Relaxed structures: BaAuIn2Si

Films of BaAuIn2Si with (100) faces were cut to different thicknesses. Each has the bulk's composition, and bare surfaces. Indices refer to the conventional cell of the ordered crystal (I4mm). The in-plane lattice was held at the bulk's, and all atoms relaxed.

BaAuIn2Si (I4mm), relaxed in PBEsol:
{"group": "I4mm", "cell": {"a": 4.616, "c": 11.463}, "sites": [["Au", "2a", 0, 0, 0.6166], ["Ba", "2a", 0, 0, 0.9997], ["In", "4b", 0, 0.5, 0.2553], ["Si", "2a", 0, 0, 0.4043]]}

The (100) surface of BaAuIn2Si (I4mm), 4.6 Å film, relaxed in r2SCAN:
10
Lattice="11.6191 0 0 0 4.6609 0 0 0 15.3078" pbc="T T F"
In 2.774 0 6.235
Ba 6.017 2.33 6.337
In 8.998 0 6.364
Au 1.231 2.33 6.743
Si 10.392 2.33 6.997
Si 4.583 0 8.311
Au 7.04 0 8.564
In 3.188 2.33 8.943
Ba 0.207 0 8.971
In 8.583 2.33 9.073

The (100) surface of BaAuIn2Si (I4mm), 4.6 Å film, relaxed in PBEsol:
10
Lattice="11.4629 0 0 0 4.6156 0 0 0 15.3078" pbc="T T F"
In 2.751 0 6.268
In 8.852 0 6.369
Ba 5.91 2.308 6.393
Au 1.239 2.308 6.737
Si 10.264 2.308 6.959
Si 4.532 0 8.349
Au 6.971 0 8.571
Ba 0.179 0 8.915
In 3.12 2.308 8.938
In 8.483 2.308 9.04

The (100) surface of BaAuIn2Si (I4mm), 6.9 Å film, relaxed in r2SCAN:
15
Lattice="11.6191 0 0 0 4.6609 0 0 0 17.6157" pbc="T T F"
In 8.85 0 6.153
In 2.909 0 6.478
Ba 6.038 2.33 6.466
Si 10.304 2.33 6.503
Au 1.15 2.33 6.761
Si 4.749 0 8.808
Au 7.261 0 8.808
Ba 11.538 0 8.808
In 3.125 2.33 8.808
In 8.869 2.33 8.808
Au 1.15 2.33 10.855
In 2.909 0 11.138
Ba 6.038 2.33 11.15
Si 10.304 2.33 11.113
In 8.85 0 11.462

The (100) surface of BaAuIn2Si (I4mm), 6.9 Å film, relaxed in PBEsol:
15
Lattice="11.4629 0 0 0 4.6156 0 0 0 17.6157" pbc="T T F"
In 8.716 0 6.236
In 2.86 0 6.508
Ba 5.919 2.308 6.515
Si 10.179 2.308 6.506
Au 1.156 2.308 6.758
Si 4.688 0 8.808
Au 7.169 0 8.808
Ba 11.402 0 8.808
In 3.098 2.308 8.808
In 8.761 2.308 8.808
Au 1.156 2.308 10.857
In 2.86 0 11.108
Ba 5.919 2.308 11.1
Si 10.179 2.308 11.11
In 8.716 0 11.38

The (100) surface of BaAuIn2Si (I4mm), 9.2 Å film, relaxed in r2SCAN:
20
Lattice="11.6191 0 0 0 4.6609 0 0 0 19.9235" pbc="T T F"
In 2.882 0 6.253
In 8.879 0 6.268
Ba 5.939 2.33 6.439
Si 10.343 2.33 6.503
Au 1.167 2.33 6.667
Si 4.675 0 8.706
Au 7.202 0 8.729
In 3.024 2.33 8.743
Ba 0.044 0 8.845
In 8.86 2.33 8.824
In 3.05 0 11.099
Ba 5.854 2.33 11.078
In 8.833 0 11.181
Au 1.393 2.33 11.195
Si 10.484 2.33 11.218
Au 6.976 0 13.256
Si 4.533 0 13.421
Ba 0.13 0 13.485
In 3.069 2.33 13.656
In 8.691 2.33 13.671

The (100) surface of BaAuIn2Si (I4mm), 9.2 Å film, relaxed in PBEsol:
20
Lattice="11.4629 0 0 0 4.6156 0 0 0 19.9235" pbc="T T F"
In 2.839 0 6.302
In 8.761 0 6.328
Ba 5.806 2.308 6.512
Si 10.226 2.308 6.503
Au 1.183 2.308 6.673
Si 4.611 0 8.733
Au 7.105 0 8.726
In 2.984 2.308 8.784
In 8.746 2.308 8.823
Ba 0.04 0 8.853
In 3.015 0 11.101
In 8.715 0 11.14
Ba 5.771 2.308 11.07
Au 1.373 2.308 11.198
Si 10.342 2.308 11.19
Au 6.914 0 13.251
Ba 0.075 0 13.411
Si 4.495 0 13.42
In 3.03 2.308 13.596
In 8.57 2.308 13.621
